Relaxed structures from a DFT study of S at the (11-21)[1-100] symmetric tilt grain boundary in hcp Ru

They can include metastable forms and reference structures, such as a clean host or a free molecule. Learned potentials proposed many of the starting structures, and made any amorphous part.

A slab (Ru159S, net moment 2 μB), relaxed in r2SCAN with the first 28 atoms held:
160
Lattice="9.3673 0 0 -4.6836 8.9433 0 0 0 37.85" pbc="T T F"
Ru 1.324 0.808 16.659
Ru 6.008 0.808 16.659
Ru -1.018 5.279 16.659
Ru 3.666 5.279 16.659
Ru -0.171 2.824 17.26
Ru 4.512 2.824 17.26
Ru -2.513 7.295 17.26
Ru 2.17 7.295 17.26
Ru 3.639 0.375 17.881
Ru 8.323 0.375 17.881
Ru 1.298 4.847 17.881
Ru 5.981 4.847 17.881
Ru 2.342 2.521 18.608
Ru 7.025 2.521 18.608
Ru 0 6.993 18.608
Ru 4.683 6.993 18.608
Ru 1.017 0.392 19.326
Ru 5.701 0.392 19.326
Ru -1.324 4.863 19.326
Ru 3.359 4.863 19.326
Ru 0.151 2.844 19.934
Ru 4.834 2.844 19.934
Ru -2.191 7.316 19.934
Ru 2.492 7.316 19.934
Ru 3.34 0.829 20.549
Ru 8.024 0.829 20.549
Ru 0.998 5.301 20.549
Ru 5.682 5.301 20.549
Ru 1.371 4.061 6.498
Ru 5.98 4.078 6.527
Ru -0.942 8.529 6.508
Ru 3.553 8.455 6.552
Ru 2.15 1.641 7.04
Ru -0.171 6.113 7.066
Ru 4.492 6.122 7.07
Ru 3.716 3.691 7.638
Ru -3.275 8.163 7.613
Ru 1.444 8.161 7.574
Ru -0.951 3.693 7.674
Ru 4.492 1.22 8.238
Ru -2.52 5.687 8.222
Ru 2.165 5.715 8.232
Ru -0.181 1.197 8.273
Ru 6.06 3.232 8.868
Ru 1.343 3.269 8.921
Ru -1.008 7.726 8.934
Ru 3.718 7.724 8.969
Ru 2.145 0.83 9.511
Ru 6.841 0.815 9.544
Ru -0.211 5.284 9.545
Ru 4.496 5.28 9.561
Ru -0.983 2.83 10.195
Ru 3.704 2.845 10.21
Ru -3.314 7.307 10.194
Ru 1.355 7.316 10.207
Ru 4.481 0.405 10.837
Ru -2.539 4.872 10.837
Ru 2.146 4.878 10.84
Ru -0.191 0.413 10.856
Ru 1.372 2.438 11.495
Ru 6.04 2.436 11.493
Ru -0.979 6.897 11.502
Ru 3.708 6.903 11.509
Ru 2.149 0 12.134
Ru 6.83 0.006 12.107
Ru -0.194 4.462 12.13
Ru 4.49 4.462 12.133
Ru -0.979 2.034 12.774
Ru 3.702 2.028 12.769
Ru -3.326 6.503 12.768
Ru 1.361 6.507 12.762
Ru 2.146 4.064 13.415
Ru 6.828 4.063 13.409
Ru -0.197 8.535 13.41
Ru 4.489 8.534 13.416
Ru 1.362 1.621 14.068
Ru 6.049 1.618 14.06
Ru -0.976 6.09 14.064
Ru 3.706 6.093 14.068
Ru -0.2 3.651 14.717
Ru 4.486 3.651 14.716
Ru -2.541 8.121 14.713
Ru 2.142 8.123 14.714
Ru 3.703 1.198 15.355
Ru 8.385 1.198 15.353
Ru 1.358 5.67 15.355
Ru 6.043 5.67 15.355
Ru 2.179 3.226 15.996
Ru 6.861 3.226 15.995
Ru -0.164 7.698 15.992
Ru 4.519 7.699 15.995
Ru 2.49 3.247 21.213
Ru 7.174 3.247 21.212
Ru 0.148 7.719 21.212
Ru 4.832 7.719 21.213
Ru 3.304 5.693 21.85
Ru 0.962 1.222 21.851
Ru 5.645 1.222 21.85
Ru -1.381 5.693 21.85
Ru 0.177 3.672 22.487
Ru 4.861 3.672 22.488
Ru -2.165 8.143 22.487
Ru 2.519 8.144 22.488
Ru 3.299 1.64 23.141
Ru 7.983 1.641 23.14
Ru 0.956 6.111 23.14
Ru 5.639 6.111 23.142
Ru 2.517 4.081 23.789
Ru 7.2 4.081 23.789
Ru 0.175 8.552 23.789
Ru 4.859 8.552 23.788
Ru 0.957 2.054 24.437
Ru 5.641 2.053 24.435
Ru -1.385 6.523 24.435
Ru 3.299 6.522 24.435
Ru 2.515 0.022 25.075
Ru 7.199 0.019 25.07
Ru 0.174 4.492 25.077
Ru 4.856 4.489 25.079
Ru 3.298 2.455 25.719
Ru 7.985 2.456 25.716
Ru 0.957 6.928 25.717
Ru 5.641 6.928 25.716
Ru 0.176 0.426 26.352
Ru 4.859 0.425 26.354
Ru -2.165 4.898 26.352
Ru 2.517 4.892 26.353
Ru 0.953 2.869 27.019
Ru 5.642 2.868 27.015
Ru -1.387 7.341 27.005
Ru 3.297 7.34 27.005
Ru 7.206 0.829 27.632
Ru 2.521 0.832 27.654
Ru 0.178 5.299 27.654
Ru 4.858 5.306 27.652
Ru -1.398 3.281 28.303
Ru 3.298 3.271 28.314
Ru -3.737 7.764 28.297
Ru 0.953 7.758 28.298
Ru 4.867 1.248 28.944
Ru 0.158 1.255 28.931
Ru -2.179 5.722 28.924
Ru 2.502 5.718 28.925
Ru 0.991 3.671 29.646
Ru 5.645 3.701 29.608
Ru 3.31 8.149 29.612
Ru -1.368 8.163 29.611
Ru 7.213 1.639 30.233
Ru 0.192 6.138 30.214
Ru 4.885 6.153 30.223
Ru 2.557 1.67 30.264
Ru -1.334 4.113 30.8
Ru 3.318 4.09 30.798
Ru 0.939 8.528 30.799
Ru -3.719 8.571 30.789
Ru 0.192 2.009 31.391
Ru 4.891 2.071 31.383
Ru 2.527 6.513 31.352
Ru -2.154 6.555 31.351
S 7.377 2.523 32.361

A slab (Ru159S, net moment 3.7 μB), relaxed in r2SCAN with the first 28 atoms held:
160
Lattice="9.3673 0 0 -4.6836 8.9433 0 0 0 37.85" pbc="T T F"
Ru 1.324 0.808 16.659
Ru 6.008 0.808 16.659
Ru -1.018 5.279 16.659
Ru 3.666 5.279 16.659
Ru -0.171 2.824 17.26
Ru 4.512 2.824 17.26
Ru -2.513 7.295 17.26
Ru 2.17 7.295 17.26
Ru 3.639 0.375 17.881
Ru 8.323 0.375 17.881
Ru 1.298 4.847 17.881
Ru 5.981 4.847 17.881
Ru 2.342 2.521 18.608
Ru 7.025 2.521 18.608
Ru 0 6.993 18.608
Ru 4.683 6.993 18.608
Ru 1.017 0.392 19.326
Ru 5.701 0.392 19.326
Ru -1.324 4.863 19.326
Ru 3.359 4.863 19.326
Ru 0.151 2.844 19.934
Ru 4.834 2.844 19.934
Ru -2.191 7.316 19.934
Ru 2.492 7.316 19.934
Ru 3.34 0.829 20.549
Ru 8.024 0.829 20.549
Ru 0.998 5.301 20.549
Ru 5.682 5.301 20.549
Ru 1.373 4.047 6.498
Ru 6.057 4.047 6.498
Ru -0.968 8.519 6.498
Ru 3.715 8.519 6.498
Ru 2.156 1.637 7.053
Ru 6.84 1.637 7.053
Ru -0.186 6.109 7.053
Ru 4.498 6.109 7.054
Ru -0.954 3.682 7.613
Ru 3.73 3.682 7.613
Ru -3.296 8.154 7.613
Ru 1.388 8.154 7.613
Ru -0.179 1.22 8.224
Ru 4.505 1.22 8.224
Ru -2.521 5.691 8.224
Ru 2.163 5.691 8.224
Ru 1.352 3.259 8.922
Ru 6.036 3.259 8.922
Ru -0.989 7.731 8.922
Ru 3.694 7.731 8.922
Ru 2.14 0.817 9.546
Ru 6.824 0.817 9.546
Ru -0.201 5.289 9.546
Ru 4.482 5.289 9.546
Ru -0.976 2.84 10.2
Ru 3.708 2.84 10.2
Ru -3.318 7.312 10.2
Ru 1.366 7.312 10.2
Ru -0.197 0.406 10.841
Ru 4.486 0.406 10.841
Ru -2.539 4.878 10.841
Ru 2.144 4.878 10.841
Ru 1.364 2.434 11.5
Ru 6.047 2.434 11.5
Ru -0.978 6.905 11.5
Ru 3.705 6.905 11.5
Ru -0.194 4.467 12.13
Ru 4.49 4.467 12.131
Ru -2.536 8.939 12.131
Ru 2.148 8.939 12.13
Ru -0.981 2.031 12.766
Ru 3.703 2.031 12.767
Ru -3.322 6.503 12.766
Ru 1.361 6.503 12.767
Ru 2.146 4.062 13.412
Ru 6.829 4.063 13.412
Ru -0.196 8.534 13.412
Ru 4.488 8.534 13.412
Ru 1.364 1.619 14.066
Ru 6.048 1.619 14.065
Ru -0.978 6.091 14.065
Ru 3.706 6.091 14.066
Ru -0.199 3.651 14.716
Ru 4.484 3.65 14.716
Ru -2.541 8.122 14.716
Ru 2.142 8.122 14.716
Ru 3.701 1.198 15.355
Ru 8.385 1.198 15.355
Ru 1.359 5.67 15.355
Ru 6.043 5.67 15.355
Ru 2.177 3.226 15.995
Ru 6.861 3.226 15.995
Ru -0.164 7.698 15.995
Ru 4.519 7.698 15.995
Ru 2.49 3.247 21.213
Ru 7.174 3.248 21.213
Ru 0.148 7.719 21.212
Ru 4.832 7.718 21.211
Ru 0.962 1.222 21.85
Ru 5.646 1.221 21.85
Ru -1.381 5.693 21.85
Ru 3.303 5.693 21.849
Ru 0.177 3.672 22.488
Ru 4.861 3.67 22.486
Ru -2.165 8.144 22.487
Ru 2.519 8.144 22.486
Ru 3.298 1.64 23.143
Ru 7.982 1.64 23.141
Ru 0.957 6.112 23.14
Ru 5.639 6.111 23.141
Ru 2.518 4.082 23.789
Ru 7.202 4.08 23.788
Ru 0.176 8.553 23.791
Ru 4.861 8.555 23.789
Ru 0.958 2.054 24.437
Ru 5.641 2.053 24.434
Ru -1.385 6.523 24.436
Ru 3.301 6.525 24.434
Ru 2.515 0.021 25.08
Ru 7.196 0.02 25.073
Ru 0.174 4.492 25.076
Ru 4.856 4.492 25.076
Ru 3.3 2.455 25.718
Ru 7.984 2.457 25.716
Ru 0.956 6.931 25.717
Ru 5.643 6.929 25.712
Ru 4.862 0.426 26.35
Ru 2.518 4.898 26.35
Ru 0.179 0.423 26.351
Ru -2.167 4.894 26.352
Ru 0.955 2.873 27.013
Ru 5.637 2.868 27.009
Ru -1.386 7.33 27.011
Ru 3.295 7.341 27.002
Ru 2.516 0.833 27.656
Ru 7.208 0.835 27.651
Ru 0.185 5.303 27.656
Ru 4.861 5.305 27.65
Ru -1.386 3.289 28.284
Ru 3.299 3.285 28.307
Ru -3.735 7.758 28.316
Ru 0.949 7.757 28.307
Ru 0.145 1.236 28.893
Ru 4.827 1.255 28.947
Ru -2.171 5.708 28.931
Ru 2.497 5.719 28.923
Ru 5.664 3.691 29.615
Ru -1.371 8.142 29.62
Ru 3.303 8.122 29.598
Ru 0.993 3.671 29.65
Ru 2.634 1.664 30.221
Ru 7.188 1.658 30.205
Ru 0.191 6.131 30.242
Ru 4.896 6.143 30.233
Ru -1.393 4.105 30.789
Ru 3.342 4.124 30.786
Ru 0.952 8.537 30.807
Ru -3.741 8.577 30.8
S 0.009 1.964 31.149
Ru 4.884 2.043 31.365
Ru -2.159 6.521 31.352
Ru 2.54 6.524 31.362

A slab (Ru160S, net moment 0.7 μB), relaxed in r2SCAN with the first 28 atoms held:
161
Lattice="9.3673 0 0 -4.6836 8.9433 0 0 0 37.85" pbc="T T F"
Ru 1.324 0.808 16.659
Ru 6.008 0.808 16.659
Ru -1.018 5.279 16.659
Ru 3.666 5.279 16.659
Ru -0.171 2.824 17.26
Ru 4.512 2.824 17.26
Ru -2.513 7.295 17.26
Ru 2.17 7.295 17.26
Ru 3.639 0.375 17.881
Ru 8.323 0.375 17.881
Ru 1.298 4.847 17.881
Ru 5.981 4.847 17.881
Ru 2.342 2.521 18.608
Ru 7.025 2.521 18.608
Ru 0 6.993 18.608
Ru 4.683 6.993 18.608
Ru 1.017 0.392 19.326
Ru 5.701 0.392 19.326
Ru -1.324 4.863 19.326
Ru 3.359 4.863 19.326
Ru 0.151 2.844 19.934
Ru 4.834 2.844 19.934
Ru -2.191 7.316 19.934
Ru 2.492 7.316 19.934
Ru 3.34 0.829 20.549
Ru 8.024 0.829 20.549
Ru 0.998 5.301 20.549
Ru 5.682 5.301 20.549
Ru 1.372 4.048 6.491
Ru 6.055 4.048 6.491
Ru -0.971 8.52 6.491
Ru 3.713 8.52 6.491
Ru 2.156 1.632 7.057
Ru 6.84 1.631 7.057
Ru -0.186 6.103 7.057
Ru 4.498 6.103 7.057
Ru -0.954 3.68 7.615
Ru 3.73 3.68 7.615
Ru -3.296 8.151 7.615
Ru 1.388 8.152 7.615
Ru -0.177 1.22 8.223
Ru 4.507 1.22 8.223
Ru -2.519 5.691 8.223
Ru 2.165 5.691 8.223
Ru 1.351 3.26 8.921
Ru 6.035 3.26 8.921
Ru -0.99 7.732 8.921
Ru 3.693 7.732 8.921
Ru 2.14 0.818 9.547
Ru 6.823 0.818 9.547
Ru -0.202 5.289 9.547
Ru 4.481 5.289 9.547
Ru -0.976 2.84 10.2
Ru 3.707 2.84 10.2
Ru -3.318 7.312 10.2
Ru 1.366 7.311 10.2
Ru -0.197 0.406 10.841
Ru 4.487 0.406 10.841
Ru -2.538 4.878 10.841
Ru 2.145 4.878 10.841
Ru 1.364 2.434 11.499
Ru 6.048 2.434 11.499
Ru -0.978 6.906 11.499
Ru 3.706 6.906 11.499
Ru -0.194 4.467 12.131
Ru 4.49 4.467 12.131
Ru -2.536 8.939 12.131
Ru 2.148 8.939 12.131
Ru -0.981 2.031 12.766
Ru 3.703 2.031 12.766
Ru -3.322 6.503 12.766
Ru 1.361 6.503 12.766
Ru 2.146 4.062 13.412
Ru 6.83 4.062 13.412
Ru -0.196 8.534 13.412
Ru 4.488 8.534 13.412
Ru 1.364 1.619 14.065
Ru 6.048 1.619 14.066
Ru -0.978 6.091 14.065
Ru 3.706 6.091 14.066
Ru -0.199 3.65 14.716
Ru 4.485 3.65 14.716
Ru -2.541 8.122 14.716
Ru 2.143 8.122 14.716
Ru 3.701 1.198 15.355
Ru 8.385 1.198 15.355
Ru 1.359 5.67 15.355
Ru 6.043 5.67 15.354
Ru 2.178 3.227 15.995
Ru 6.861 3.227 15.995
Ru -0.164 7.698 15.995
Ru 4.519 7.698 15.995
Ru 2.49 3.247 21.212
Ru 7.174 3.247 21.212
Ru 0.148 7.72 21.213
Ru 4.832 7.719 21.212
Ru -1.38 5.693 21.85
Ru 3.303 5.693 21.85
Ru 0.961 1.222 21.85
Ru 5.645 1.222 21.851
Ru 0.178 3.672 22.487
Ru 4.861 3.672 22.487
Ru -2.165 8.143 22.488
Ru 2.519 8.143 22.487
Ru 3.299 1.64 23.14
Ru 7.983 1.64 23.141
Ru 0.956 6.111 23.142
Ru 5.64 6.111 23.14
Ru 2.517 4.081 23.789
Ru 7.201 4.081 23.789
Ru 0.175 8.552 23.788
Ru 4.858 8.552 23.789
Ru 0.957 2.053 24.435
Ru 5.641 2.054 24.437
Ru -1.385 6.522 24.435
Ru 3.299 6.523 24.435
Ru 2.515 0.019 25.07
Ru 7.199 0.022 25.075
Ru 0.173 4.489 25.079
Ru 4.858 4.492 25.077
Ru 3.301 2.456 25.715
Ru 7.982 2.455 25.719
Ru 0.958 6.928 25.716
Ru 5.64 6.927 25.716
Ru 0.175 0.425 26.354
Ru 4.86 0.426 26.352
Ru -2.166 4.892 26.353
Ru 2.519 4.898 26.352
Ru 0.958 2.868 27.015
Ru 5.637 2.869 27.019
Ru -1.387 7.34 27.005
Ru 3.297 7.341 27.005
Ru 2.522 0.829 27.632
Ru 7.204 0.832 27.654
Ru 0.174 5.306 27.652
Ru 4.862 5.299 27.654
Ru -1.386 3.271 28.314
Ru 3.286 3.281 28.303
Ru -3.73 7.758 28.298
Ru 0.946 7.764 28.297
Ru 0.183 1.248 28.944
Ru 4.842 1.255 28.931
Ru -2.182 5.717 28.925
Ru 2.505 5.722 28.924
Ru 0.961 3.702 29.608
Ru 5.675 3.671 29.647
Ru -1.373 8.149 29.611
Ru 3.316 8.163 29.611
Ru 2.53 1.639 30.233
Ru 4.876 6.138 30.214
Ru 0.201 6.153 30.223
Ru 7.241 1.67 30.264
Ru -1.365 4.09 30.798
Ru 3.349 4.113 30.799
Ru -3.745 8.528 30.799
Ru 0.964 8.571 30.789
Ru 4.875 2.008 31.391
Ru 0.208 2.07 31.383
Ru -2.157 6.513 31.353
Ru 2.53 6.555 31.351
S 2.693 2.524 32.361

A slab (Ru160S, net moment 0.2 μB), relaxed in r2SCAN with the first 28 atoms held:
161
Lattice="9.3673 0 0 -4.6836 8.9433 0 0 0 37.85" pbc="T T F"
Ru 1.324 0.808 16.659
Ru 6.008 0.808 16.659
Ru -1.018 5.279 16.659
Ru 3.666 5.279 16.659
Ru -0.171 2.824 17.26
Ru 4.512 2.824 17.26
Ru -2.513 7.295 17.26
Ru 2.17 7.295 17.26
Ru 3.639 0.375 17.881
Ru 8.323 0.375 17.881
Ru 1.298 4.847 17.881
Ru 5.981 4.847 17.881
Ru 2.342 2.521 18.608
Ru 7.025 2.521 18.608
Ru 0 6.993 18.608
Ru 4.683 6.993 18.608
Ru 1.017 0.392 19.326
Ru 5.701 0.392 19.326
Ru -1.324 4.863 19.326
Ru 3.359 4.863 19.326
Ru 0.151 2.844 19.934
Ru 4.834 2.844 19.934
Ru -2.191 7.316 19.934
Ru 2.492 7.316 19.934
Ru 3.34 0.829 20.549
Ru 8.024 0.829 20.549
Ru 0.998 5.301 20.549
Ru 5.682 5.301 20.549
Ru 1.372 4.048 6.491
Ru 6.055 4.048 6.491
Ru -0.97 8.52 6.491
Ru 3.713 8.52 6.491
Ru 2.156 1.631 7.057
Ru 6.84 1.631 7.057
Ru -0.186 6.103 7.057
Ru 4.498 6.103 7.057
Ru -0.954 3.68 7.615
Ru 3.73 3.68 7.615
Ru -3.296 8.151 7.615
Ru 1.388 8.152 7.615
Ru -0.177 1.22 8.223
Ru 4.507 1.22 8.223
Ru -2.519 5.691 8.223
Ru 2.165 5.691 8.223
Ru 1.351 3.26 8.921
Ru 6.035 3.26 8.921
Ru -0.991 7.731 8.921
Ru 3.693 7.732 8.921
Ru 2.139 0.818 9.547
Ru 6.823 0.818 9.547
Ru -0.202 5.289 9.547
Ru 4.481 5.289 9.547
Ru -0.976 2.84 10.2
Ru 3.707 2.84 10.2
Ru -3.318 7.312 10.2
Ru 1.366 7.311 10.2
Ru -0.197 0.406 10.841
Ru 4.487 0.406 10.841
Ru -2.538 4.878 10.841
Ru 2.145 4.878 10.841
Ru 1.364 2.434 11.499
Ru 6.047 2.434 11.499
Ru -0.978 6.906 11.499
Ru 3.706 6.906 11.499
Ru -0.194 4.467 12.131
Ru 4.49 4.467 12.131
Ru -2.536 8.939 12.131
Ru 2.148 8.939 12.131
Ru -0.981 2.031 12.767
Ru 3.703 2.031 12.766
Ru -3.322 6.503 12.766
Ru 1.361 6.503 12.766
Ru 2.146 4.063 13.412
Ru 6.83 4.063 13.412
Ru -0.196 8.534 13.412
Ru 4.488 8.534 13.412
Ru 1.364 1.619 14.066
Ru 6.048 1.62 14.066
Ru -0.978 6.091 14.066
Ru 3.706 6.091 14.066
Ru -0.199 3.651 14.716
Ru 4.484 3.65 14.716
Ru -2.541 8.122 14.716
Ru 2.143 8.122 14.716
Ru 3.701 1.198 15.355
Ru 8.385 1.198 15.355
Ru 1.359 5.67 15.355
Ru 6.043 5.67 15.354
Ru 2.177 3.227 15.995
Ru 6.861 3.227 15.995
Ru -0.164 7.698 15.995
Ru 4.519 7.698 15.995
Ru 2.49 3.247 21.212
Ru 7.174 3.248 21.212
Ru 0.148 7.719 21.213
Ru 4.833 7.719 21.213
Ru 5.646 1.222 21.85
Ru -1.38 5.693 21.849
Ru 3.304 5.693 21.85
Ru 0.961 1.221 21.852
Ru 0.177 3.672 22.486
Ru 4.862 3.673 22.488
Ru -2.164 8.145 22.489
Ru 2.519 8.144 22.487
Ru 3.299 1.64 23.142
Ru 7.982 1.641 23.142
Ru 0.957 6.112 23.141
Ru 5.64 6.112 23.145
Ru 2.519 4.079 23.789
Ru 7.202 4.081 23.788
Ru 0.175 8.555 23.789
Ru 4.858 8.554 23.791
Ru 0.958 2.052 24.434
Ru 5.642 2.052 24.436
Ru -1.382 6.525 24.435
Ru 3.3 6.525 24.431
Ru 2.514 0.021 25.077
Ru 7.199 0.019 25.077
Ru 0.175 4.492 25.075
Ru 4.856 4.489 25.076
Ru 3.3 2.454 25.722
Ru 7.984 2.456 25.715
Ru 0.958 6.929 25.713
Ru 5.643 6.927 25.71
Ru -2.165 4.895 26.349
Ru 2.517 4.896 26.348
Ru 0.178 0.426 26.354
Ru 4.862 0.425 26.354
Ru 0.955 2.868 27.009
Ru 5.642 2.867 27.012
Ru -1.388 7.346 27.01
Ru 3.3 7.345 27.009
Ru 0.179 5.302 27.642
Ru 4.865 5.304 27.646
Ru 2.517 0.832 27.67
Ru 7.204 0.829 27.655
Ru -1.385 3.276 28.3
Ru 3.295 3.288 28.3
Ru -3.725 7.754 28.298
Ru 0.946 7.751 28.303
Ru 0.171 1.237 28.946
Ru 4.841 1.254 28.933
Ru -2.182 5.713 28.926
Ru 2.508 5.721 28.917
Ru 0.988 3.672 29.58
Ru 5.66 3.671 29.623
Ru -1.36 8.131 29.602
Ru 3.31 8.153 29.608
Ru 7.221 1.67 30.242
Ru 0.201 6.129 30.225
Ru 4.889 6.137 30.221
Ru 2.53 1.66 30.319
Ru -1.392 4.091 30.797
Ru 3.31 4.14 30.79
Ru -3.763 8.512 30.843
Ru 0.959 8.55 30.789
Ru 4.901 2.023 31.373
Ru 0.168 2.151 31.364
Ru -2.132 6.494 31.36
Ru 2.539 6.532 31.357
S 1.816 0.949 32.454
